Relaxed crystal structures

PuH3 (P63/mmc), relaxed in r2SCAN:
{"group": "P6_3/mmc", "cell": {"a": 3.765, "c": 6.75}, "sites": [["Pu", "2c", "1/3", "2/3", 0.25], ["H", "2b", 0, 0, 0.25], ["H", "4f", "1/3", "2/3", 0.5928]]}

La2Pt2InH5 (P4/mbm), relaxed in r2SCAN:
{"group": "P4/mbm", "cell": {"a": 7.767, "c": 4.776}, "sites": [["La", "4h", 0.1776, 0.6776, 0.5], ["Pt", "4g", 0.3638, 0.8638, 0], ["In", "2a", 0, 0, 0], ["H", "8k", 0.3792, 0.8792, 0.338], ["H", "2b", 0, 0, 0.5]]}

SrFeH8 (I-4m2), relaxed in r2SCAN:
{"group": "I-4m2", "cell": {"a": 4.79, "c": 7.059}, "sites": [["Sr", "2a", 0, 0, 0], ["Fe", "2b", 0, 0, 0.5], ["H", "8i", 0.2033, 0, 0.3396], ["H", "8i", 0.2976, 0, 0.566]]}

CsCoH8 (I-4m2), relaxed in r2SCAN:
{"group": "I-4m2", "cell": {"a": 5.607, "c": 8.186}, "sites": [["Cs", "2a", 0, 0, 0], ["Co", "2b", 0, 0, 0.5], ["H", "8i", 0.1756, 0, 0.3678], ["H", "8i", 0.2509, 0, 0.55]]}

Cs3Co2H9 (R3m), relaxed in r2SCAN:
{"group": "R3m", "cell": {"a": 6.114, "c": 21.453}, "sites": [["Cs", "3a", 0, 0, 0.6667], ["Cs", "3a", 0, 0, 0.2227], ["Cs", "3a", 0, 0, 0.4463], ["Co", "3a", 0, 0, 0.0473], ["Co", "3a", 0, 0, 0.9434], ["H", "9b", 0.1191, 0.8809, -0.0041], ["H", "9b", 0.8896, 0.1104, 0.091], ["H", "9b", 0.8898, 0.1102, 0.8993]]}

Cs2CoH7 (P-42m), relaxed in r2SCAN:
{"group": "P-42m", "cell": {"a": 6.155, "c": 9.658}, "sites": [["Cs", "4m", 0, 0.5, 0.2934], ["Co", "1a", 0, 0, 0], ["Co", "1b", 0.5, 0.5, 0.5], ["H", "4n", 0.1071, 0.1071, 0.1158], ["H", "4n", 0.1673, 0.1673, 0.977], ["H", "4n", 0.3197, 0.3197, 0.5], ["H", "2h", 0.5, 0.5, 0.3376]]}

BaFeH8 (I-4m2), relaxed in HSE06:
{"group": "I-4m2", "cell": {"a": 4.997, "c": 7.377}, "sites": [["Ba", "2a", 0, 0, 0], ["Fe", "2b", 0, 0, 0.5], ["H", "8i", 0.1987, 0, 0.3491], ["H", "8i", 0.2837, 0, 0.5659]]}
